Relaxed structures from a DFT study of gaseous RhCl(CO)3; name: tricarbonylchlororhodium

They can include metastable forms and fragments. An ion may have rearranged or come apart. Learned potentials proposed many of the starting structures.

The neutral form of RhCl(CO)3 (3 C, 1 Cl, 3 O and 1 Rh atoms, singlet), relaxed in ωB97X-D3(BJ):
8
pbc="F F F"
Rh 0.06 0.226 -0.01
Cl 0.652 2.459 -0.104
C -1.53 0.807 0.958
O -2.431 1.187 1.514
C 1.711 -0.135 -0.981
O 2.674 -0.296 -1.54
C -0.421 -1.576 0.062
O -0.714 -2.672 0.103

The cation of RhCl(CO)3 (3 C, 1 Cl, 3 O and 1 Rh atoms, charge +1, doublet), relaxed in ωB97X-D3(BJ):
8
pbc="F F F"
Rh 0.065 0.216 0.002
Cl 0.706 2.384 0.006
C -1.547 0.882 1.004
O -2.415 1.311 1.556
C 1.78 -0.103 -0.998
O 2.742 -0.218 -1.548
C -0.506 -1.701 -0.007
O -0.825 -2.772 -0.013

The anion of RhCl(CO)3 (3 C, 1 Cl, 3 O and 1 Rh atoms, charge -1, doublet), relaxed in ωB97X-D3(BJ):
8
pbc="F F F"
Rh -0.038 0.291 -0.186
Cl 0.083 2.612 -1.007
C -1.217 0.726 1.273
O -1.957 0.914 2.129
C 1.796 -0.093 -0.628
O 2.866 -0.393 -0.913
C -0.631 -1.468 -0.362
O -0.902 -2.589 -0.305
